Relaxed crystal structures

YReB2 (Pnma), relaxed in r2SCAN+rVV10:
{"group": "Pnma", "cell": {"a": 5.904, "b": 5.282, "c": 6.442}, "sites": [["Y", "4c", 0.0156, 0.25, 0.6622], ["Re", "4c", 0.1808, 0.25, 0.1865], ["B", "8d", 0.3671, 0.0757, 0.4647]]}

LaBN2 (R-3m), relaxed in r2SCAN+rVV10:
{"group": "R-3m", "cell": {"a": 3.923, "c": 14.998}, "sites": [["La", "3a", 0, 0, 0], ["B", "3b", 0, 0, 0.5], ["N", "6c", 0, 0, 0.4108]]}

LaB4N5 (P21), relaxed in r2SCAN+rVV10:
{"group": "P2_1", "cell": {"a": 3.692, "b": 4.353, "c": 13.814, "beta": 100.81}, "sites": [["La", "2a", 0.184, 0.46, 0.4067], ["B", "2a", 0.09, 0.4818, 0.0418], ["N", "2a", 0.093, 0.8149, 0.0441], ["B", "2a", 0.2713, -0.018, 0.1309], ["N", "2a", 0.2748, 0.3147, 0.1268], ["B", "2a", 0.4545, 0.4815, 0.2129], ["N", "2a", 0.4364, 0.8141, 0.22], ["B", "2a", 0.5955, -0.0093, 0.3112], ["N", "2a", 0.6203, 0.3171, 0.2982], ["N", "2a", 0.6955, 0.8898, 0.4135]]}

LaB2N3 (P63/mcm), relaxed in r2SCAN+rVV10:
{"group": "P6_3/mcm", "cell": {"a": 4.701, "c": 7.202}, "sites": [["La", "2b", 0, 0, 0], ["B", "4c", "1/3", "2/3", 0.25], ["N", "6g", 0.386, 0, 0.25]]}

LaB2N3 (C2221), relaxed in r2SCAN+rVV10:
{"group": "C222_1", "cell": {"a": 4.62, "b": 8.14, "c": 7.173}, "sites": [["La", "4b", 0, 0.0356, 0.25], ["B", "8c", -0.0028, 0.3334, -0.0002], ["N", "4a", 0.3841, 0, 0], ["N", "8c", 0.1973, 0.1955, 0.5399]]}

LaB4N5 (Pmn21), relaxed in r2SCAN+rVV10:
{"group": "Pmn2_1", "cell": {"a": 13.031, "b": 3.701, "c": 4.479}, "sites": [["La", "2a", 0, 0.5674, 0.52], ["N", "2a", 0, 0.0688, 0.9023], ["B", "4b", 0.1032, 0.0592, 0.0317], ["N", "4b", 0.1143, 0.0739, 0.3488], ["B", "4b", 0.206, 0.028, 0.516], ["N", "4b", 0.1977, 0.0189, 0.8481]]}
